Relaxed structures: P21/c SrNb2O6(101) on I-42d CuInSe2(101)

1 cell of SrNb2O6(101) on 2 of CuInSe2(101), with [010] along [010]; the film is strained by +3.6% and −3.6% in the plane and +0.2% along its normal. The learned potential PET-MAD placed the film on the substrate, for up to three pairs of terminations. DFT then relaxed up to 6 Å on each side of the interface, with the rest of the substrate held and the rest of the film rigid, and the same atoms of each slab alone.

The interface (20 Cu, 20 In, 24 Nb, 72 O, 40 Se and 12 Sr atoms), relaxed in r2SCAN+rVV10:
188
Lattice="5.7861 0 0 0 12.9748 0 0 0 60.48" pbc="T T F"
Se 1.609 2.059 7.626
Se 4.502 8.546 7.626
Cu 0.001 0.68 8.399
Cu 2.894 7.167 8.399
Cu 0.295 3.376 8.994
Cu 3.188 9.863 8.994
Se 1.304 5.729 9.173
Se 4.197 12.217 9.173
In 2.775 1.387 9.818
In 5.669 7.874 9.818
Se 4.431 3.284 10.632
Se 1.538 9.772 10.632
In 2.871 5.309 11.222
In 5.764 11.796 11.222
Se 1.455 0.802 12.024
Se 4.348 7.289 12.024
Cu 0 2.654 12.516
Cu 2.893 9.141 12.516
Se 1.272 4.598 13.163
Se 4.165 11.085 13.163
Cu 2.893 0.055 13.81
Cu 0 6.542 13.81
Se 4.34 1.922 14.301
Se 1.446 8.409 14.301
In 2.893 3.944 15.105
In 0 10.431 15.105
Se 4.514 5.888 15.752
Se 1.621 12.376 15.752
In 0 1.345 16.4
In 2.893 7.833 16.4
Se 1.446 3.368 17.204
Se 4.34 9.855 17.204
Cu 0 5.234 17.695
Cu 2.893 11.721 17.695
Se 4.165 0.691 18.342
Se 1.272 7.178 18.342
Cu 2.893 2.635 18.989
Cu 0 9.123 18.989
Se 4.34 4.502 19.48
Se 1.446 10.989 19.48
In 0 0.037 20.284
In 2.893 6.524 20.284
Se 1.621 1.981 20.931
Se 4.514 8.469 20.931
In 0 3.926 21.579
In 2.893 10.413 21.579
Se 1.446 5.948 22.382
Se 4.34 12.435 22.382
Cu 2.893 1.327 22.873
Cu 0 7.814 22.873
Se 4.165 3.271 23.521
Se 1.272 9.759 23.521
Cu 2.893 5.216 24.168
Cu 0 11.703 24.168
Se 1.446 0.595 24.659
Se 4.34 7.082 24.659
In 0 2.617 25.463
In 2.893 9.104 25.463
Se 1.621 4.561 26.11
Se 4.514 11.049 26.11
In 2.893 0.018 26.758
In 0 6.506 26.758
Se 1.437 8.53 27.55
Se 4.331 2.041 27.564
Cu 2.895 3.921 28.064
Cu 0.018 10.418 28.056
Se 4.197 5.842 28.723
Se 1.297 12.358 28.702
Cu 5.708 1.251 29.394
Cu 2.81 7.71 29.351
Se 4.249 9.652 29.741
Se 1.327 3.213 29.768
In 3.01 11.789 30.625
In 0.011 5.27 30.743
Se 4.572 0.717 31.437
Se 1.716 7.099 31.382
In 2.982 2.726 31.649
In 0.201 9.136 31.555
Se 1.289 11.245 32.452
Se 4.182 4.742 32.719
O 1.864 2.064 33.395
O 5.034 8.595 33.431
O 1.178 4.806 34.538
O 4.305 11.579 34.496
O 2.533 7.348 34.728
Nb 4.354 7.838 34.896
Nb 2.229 1.324 34.974
O 4.111 1.234 35.309
Sr 2.134 10.472 35.258
O 1.122 12.808 35.251
Sr 5.077 3.576 35.52
Nb 1.654 5.942 35.779
O 5.537 6.75 35.846
Nb 4.972 12.456 35.869
O 4.071 9.179 36.126
O 1.65 2.507 36.246
O 3.169 4.976 36.519
O 0.219 10.953 36.855
O 3.553 11.801 37.03
O 0.696 4.795 37.3
O 2.063 7.286 37.543
O 5.633 0.618 37.665
O 3.984 2.853 37.874
Nb 2.151 3.717 37.955
Nb 4.591 10.154 37.95
Sr 4.611 6.224 38.302
O 5.554 8.61 38.441
O 2.696 9.803 38.505
Sr 1.687 12.167 38.735
Nb 5.012 1.721 39.012
O 1.137 2.576 39.039
Nb 1.727 8.235 39.077
O 2.758 4.824 39.336
O 5.012 11.136 39.465
O 3.575 0.652 39.673
O 0.689 6.635 40.027
O 3.151 7.458 40.105
O 0.259 0.463 40.46
O 4.664 2.935 40.684
O 1.088 9.252 40.799
Nb 2.101 5.808 41.028
O 2.717 11.514 41.069
Nb 4.616 12.343 41.099
Sr 2.117 1.929 41.422
O 1.142 4.277 41.588
O 4.037 5.463 41.693
Sr 5.015 7.813 41.854
Nb 1.727 10.373 42.188
O 5.606 11.195 42.208
Nb 4.99 3.93 42.257
O 3.978 0.488 42.481
O 1.767 6.803 42.595
O 3.154 9.276 42.821
O 0.256 2.281 43.177
O 3.577 3.101 43.251
O 0.686 9.09 43.61
O 2.068 11.562 43.829
O 5.639 4.897 43.948
Nb 4.631 1.457 44.183
O 4.013 7.163 44.217
Nb 2.109 7.986 44.24
Sr 4.608 10.547 44.57
O 5.584 12.895 44.737
O 2.693 1.112 44.841
Sr 1.711 3.46 45.006
Nb 5 6.024 45.337
O 1.118 6.846 45.357
Nb 1.736 12.551 45.4
O 2.749 9.107 45.627
O 4.964 2.45 45.744
O 3.575 4.922 45.968
O 0.689 10.905 46.322
O 3.151 11.728 46.4
O 0.259 4.733 46.755
O 4.664 7.204 46.979
O 1.088 0.547 47.094
O 2.701 2.815 47.355
Nb 4.606 3.685 47.431
Nb 2.106 10.13 47.354
Sr 2.171 6.198 47.696
O 1.184 8.536 47.866
O 4.069 9.727 47.999
Sr 4.985 12.186 48.091
Nb 1.688 1.695 48.462
O 5.599 2.5 48.547
Nb 5.082 8.203 48.481
O 4.021 4.788 48.788
O 1.68 11.076 48.894
O 3.069 0.586 49.134
O 0.345 6.517 49.381
O 3.715 7.435 49.64
O 0.621 0.475 49.978
O 2.223 2.968 50.072
O 0.001 9.123 50.221
O 3.91 11.429 50.34
Nb 4.784 5.929 50.62
Nb 2.029 12.349 50.656
Sr 4.453 1.882 50.842
O 5.537 4.154 51.162
Sr 1.948 7.968 51.319
Nb 1.685 4.11 51.427
O 2.86 5.631 51.357
Nb 4.991 10.343 51.351
O 0.879 11.228 51.818
O 2.832 0.372 51.872
O 5.58 6.771 51.967
O 3.874 9.419 52.387
O 2.075 3.214 52.848

The strained slab of P21/c SrNb2O6(101) alone (24 Nb, 72 O and 12 Sr atoms), relaxed in r2SCAN+rVV10:
108
Lattice="5.7861 0 0 0 12.9748 0 0 0 33.6" pbc="T T F"
O 1.802 2.153 7.151
O 5.763 8.981 7.641
O 4.041 11.65 8.075
O 1.013 5.038 8.153
O 2.944 7.19 8.216
Nb 2.183 1.288 8.588
Nb 4.64 8.053 8.662
Sr 1.913 10.411 8.713
O 0.991 12.747 8.668
O 4.115 1.273 8.894
Sr 5.173 3.537 9.193
Nb 1.807 6.053 9.358
Nb 4.874 12.476 9.416
O 5.705 6.947 9.668
O 3.864 9.256 9.822
O 1.634 2.45 9.93
O 3.214 4.946 10.054
O 0.151 10.959 10.397
O 3.518 11.857 10.66
O 0.76 4.827 10.891
O 2.148 7.319 11.124
O 5.609 0.628 11.232
O 4.024 2.901 11.482
Nb 2.15 3.716 11.547
Nb 4.558 10.2 11.555
Sr 4.633 6.213 11.93
O 5.565 8.661 12.026
O 2.674 9.849 12.174
Sr 1.669 12.192 12.322
Nb 5.021 1.73 12.6
O 1.138 2.589 12.65
Nb 1.731 8.263 12.67
O 2.755 4.843 12.932
O 5.016 11.175 13.065
O 3.576 0.675 13.269
O 0.691 6.658 13.622
O 3.152 7.481 13.701
O 0.26 0.486 14.056
O 4.665 2.958 14.279
O 1.089 9.275 14.395
Nb 2.103 5.831 14.623
O 2.719 11.537 14.664
Nb 4.618 12.366 14.694
Sr 2.118 1.952 15.018
O 1.144 4.299 15.183
O 4.038 5.486 15.288
Sr 5.017 7.836 15.449
Nb 1.728 10.396 15.783
O 5.607 11.217 15.803
Nb 4.991 3.952 15.852
O 3.979 0.511 16.077
O 1.768 6.826 16.191
O 3.155 9.299 16.417
O 0.257 2.304 16.772
O 3.579 3.124 16.847
O 0.688 9.113 17.206
O 2.07 11.585 17.424
O 5.641 4.92 17.543
Nb 4.632 1.48 17.778
O 4.015 7.186 17.812
Nb 2.111 8.008 17.835
Sr 4.61 10.569 18.166
O 5.585 12.917 18.333
O 2.695 1.135 18.437
Sr 1.712 3.483 18.601
Nb 5.001 6.047 18.932
O 1.119 6.869 18.952
Nb 1.738 12.574 18.996
O 2.751 9.13 19.223
O 4.966 2.473 19.34
O 3.576 4.945 19.564
O 0.691 10.928 19.917
O 3.152 11.75 19.996
O 0.26 4.756 20.351
O 4.665 7.227 20.574
O 1.089 0.569 20.69
Nb 2.107 10.153 20.949
O 2.703 2.838 20.951
Nb 4.608 3.708 21.027
Sr 2.173 6.221 21.291
O 1.186 8.559 21.461
O 4.071 9.749 21.595
Sr 4.986 12.209 21.686
Nb 1.689 1.718 22.058
O 5.6 2.522 22.142
Nb 5.084 8.226 22.076
O 4.022 4.81 22.383
O 1.681 11.099 22.489
O 3.071 0.609 22.73
O 0.347 6.54 22.977
O 3.716 7.458 23.235
O 0.623 0.498 23.573
O 2.224 2.991 23.668
O 0.003 9.146 23.817
O 3.912 11.452 23.935
Nb 4.785 5.952 24.215
Nb 2.031 12.372 24.252
Sr 4.455 1.905 24.437
O 5.539 4.177 24.758
Sr 1.949 7.991 24.915
Nb 4.992 10.366 24.947
Nb 1.686 4.133 25.022
O 2.861 5.653 24.953
O 0.88 11.251 25.413
O 2.833 0.395 25.467
O 5.581 6.794 25.563
O 3.876 9.442 25.983
O 2.077 3.237 26.444

The interface (20 Cu, 20 In, 24 Nb, 72 O, 40 Se and 12 Sr atoms), relaxed in r2SCAN+rVV10:
188
Lattice="5.7861 0 0 0 12.9748 0 0 0 60.48" pbc="T T F"
Se 1.385 5.8 7.727
Se 4.278 12.288 7.727
Se 4.601 3.359 8.895
Se 1.708 9.846 8.895
In 3.33 1.174 9.103
In 0.437 7.661 9.103
In 2.916 5.156 9.67
In 0.023 11.643 9.67
Se 1.32 0.78 10.631
Se 4.214 7.267 10.631
Cu 5.642 2.715 10.952
Cu 2.749 9.202 10.952
Se 1.292 4.567 11.665
Se 4.185 11.055 11.665
Cu 2.911 0.029 12.294
Cu 0.018 6.517 12.294
Se 4.328 1.921 12.822
Se 1.435 8.408 12.822
In 2.893 3.944 13.616
In 0 10.431 13.616
Se 4.514 5.888 14.264
Se 1.621 12.376 14.264
In 0 1.345 14.911
In 2.893 7.833 14.911
Se 1.446 3.368 15.715
Se 4.34 9.855 15.715
Cu 0 5.234 16.206
Cu 2.893 11.721 16.206
Se 4.165 0.691 16.853
Se 1.272 7.178 16.853
Cu 2.893 2.635 17.5
Cu 0 9.123 17.5
Se 4.34 4.502 17.991
Se 1.446 10.989 17.991
In 0 0.037 18.795
In 2.893 6.524 18.795
Se 1.621 1.981 19.442
Se 4.514 8.469 19.442
In 0 3.926 20.09
In 2.893 10.413 20.09
Se 1.446 5.948 20.893
Se 4.34 12.435 20.893
Cu 2.893 1.327 21.384
Cu 0 7.814 21.384
Se 4.165 3.271 22.032
Se 1.272 9.759 22.032
Cu 2.893 5.216 22.679
Cu 0 11.703 22.679
Se 1.446 0.595 23.17
Se 4.34 7.082 23.17
In 0 2.617 23.974
In 2.893 9.104 23.974
Se 1.621 4.561 24.621
Se 4.514 11.049 24.621
In 2.893 0.018 25.269
In 0 6.506 25.269
Se 4.34 2.041 26.072
Se 1.446 8.528 26.072
Cu 2.893 3.907 26.563
Cu 0 10.395 26.563
Se 4.165 5.851 27.211
Se 1.272 12.339 27.211
Cu 2.903 7.792 27.834
Cu 5.784 1.303 27.851
Se 1.437 3.165 28.349
Se 4.306 9.685 28.312
In 5.78 5.18 29.161
In 2.9 11.708 29.175
Se 1.605 7.156 29.75
Se 4.487 0.706 29.794
In 0.024 9.152 30.366
In 2.81 2.6 30.497
Se 4.274 4.643 31.222
Se 1.357 11.243 31.238
Cu 2.968 6.692 31.601
Cu 5.77 0.376 31.752
Se 4.414 8.413 32.35
Cu 2.459 9.647 32.518
Se 1.498 2 32.639
Cu 5.192 2.978 32.57
O 2.286 6.147 33.385
O 4.768 12.657 33.362
O 1.719 9.269 34.335
O 4.319 2.559 34.361
O 5.581 5.041 34.68
Nb 1.651 5.455 34.86
Nb 5.326 11.942 34.866
Sr 5.252 8.103 35.195
O 4.253 10.422 35.174
O 1.46 11.858 35.183
Sr 2.459 1.192 35.428
Nb 4.752 3.623 35.741
O 2.856 4.368 35.825
Nb 2.315 10.147 35.802
O 1.407 6.848 36.063
O 4.779 0.145 36.18
O 0.486 2.615 36.419
O 3.348 8.608 36.787
O 0.894 9.452 36.91
O 3.818 2.425 37.216
O 5.201 4.929 37.455
O 2.965 11.245 37.559
O 1.342 0.507 37.788
Nb 5.282 1.345 37.856
Nb 1.942 7.79 37.85
Sr 1.95 3.847 38.23
O 2.902 6.252 38.359
O 0.028 7.456 38.415
Sr 4.816 9.816 38.637
Nb 2.356 12.346 38.929
O 4.266 0.21 38.953
Nb 4.858 5.891 38.992
O 0.09 2.459 39.246
O 2.336 8.786 39.375
O 0.917 11.272 39.582
O 3.817 4.28 39.935
O 0.493 5.103 40.014
O 3.387 11.082 40.369
O 2.006 0.579 40.592
O 4.216 6.896 40.708
Nb 5.229 3.453 40.936
O 0.059 9.159 40.977
Nb 1.958 9.988 41.007
Sr 5.245 12.548 41.33
O 4.271 1.921 41.496
O 1.379 3.108 41.601
Sr 2.357 5.458 41.762
Nb 4.855 8.018 42.096
O 2.948 8.839 42.116
Nb 2.332 1.574 42.165
O 1.32 11.107 42.389
O 4.895 4.448 42.504
O 0.496 6.921 42.73
O 3.384 12.9 43.085
O 0.919 0.746 43.16
O 3.815 6.735 43.518
O 5.197 9.206 43.737
O 2.981 2.542 43.856
O 1.355 4.808 44.125
Nb 5.237 5.63 44.148
Nb 1.973 12.077 44.091
Sr 1.95 8.191 44.478
O 2.926 10.539 44.645
O 0.035 11.731 44.749
Sr 4.839 1.105 44.914
Nb 2.342 3.669 45.245
O 4.246 4.491 45.265
Nb 4.864 10.195 45.308
O 0.092 6.752 45.536
O 2.306 0.095 45.652
O 0.917 2.566 45.877
O 3.817 8.549 46.23
O 0.493 9.372 46.309
O 3.387 2.377 46.664
O 2.006 4.849 46.887
O 4.216 11.166 47.003
O 0.043 0.46 47.263
Nb 1.948 1.329 47.34
Nb 5.234 7.775 47.262
Sr 5.299 3.843 47.604
O 4.312 6.181 47.774
O 1.411 7.371 47.907
Sr 2.327 9.831 47.999
Nb 2.425 5.848 48.389
Nb 4.816 12.315 48.37
O 2.941 0.144 48.455
O 1.363 2.432 48.696
O 4.808 8.721 48.802
O 0.412 11.206 49.042
O 3.474 4.161 49.29
O 1.057 5.079 49.548
O 3.749 11.095 49.886
O 5.351 0.612 49.981
O 3.129 6.768 50.129
O 1.252 9.074 50.248
Nb 2.126 3.574 50.528
Nb 5.158 9.994 50.565
Sr 1.795 12.502 50.75
O 2.88 1.798 51.071
Sr 5.076 5.613 51.228
Nb 4.813 1.755 51.335
O 0.202 3.275 51.266
Nb 2.333 7.988 51.26
O 4.007 8.872 51.726
O 0.174 10.991 51.78
O 2.922 4.416 51.875
O 1.216 7.064 52.295
O 5.204 0.859 52.756
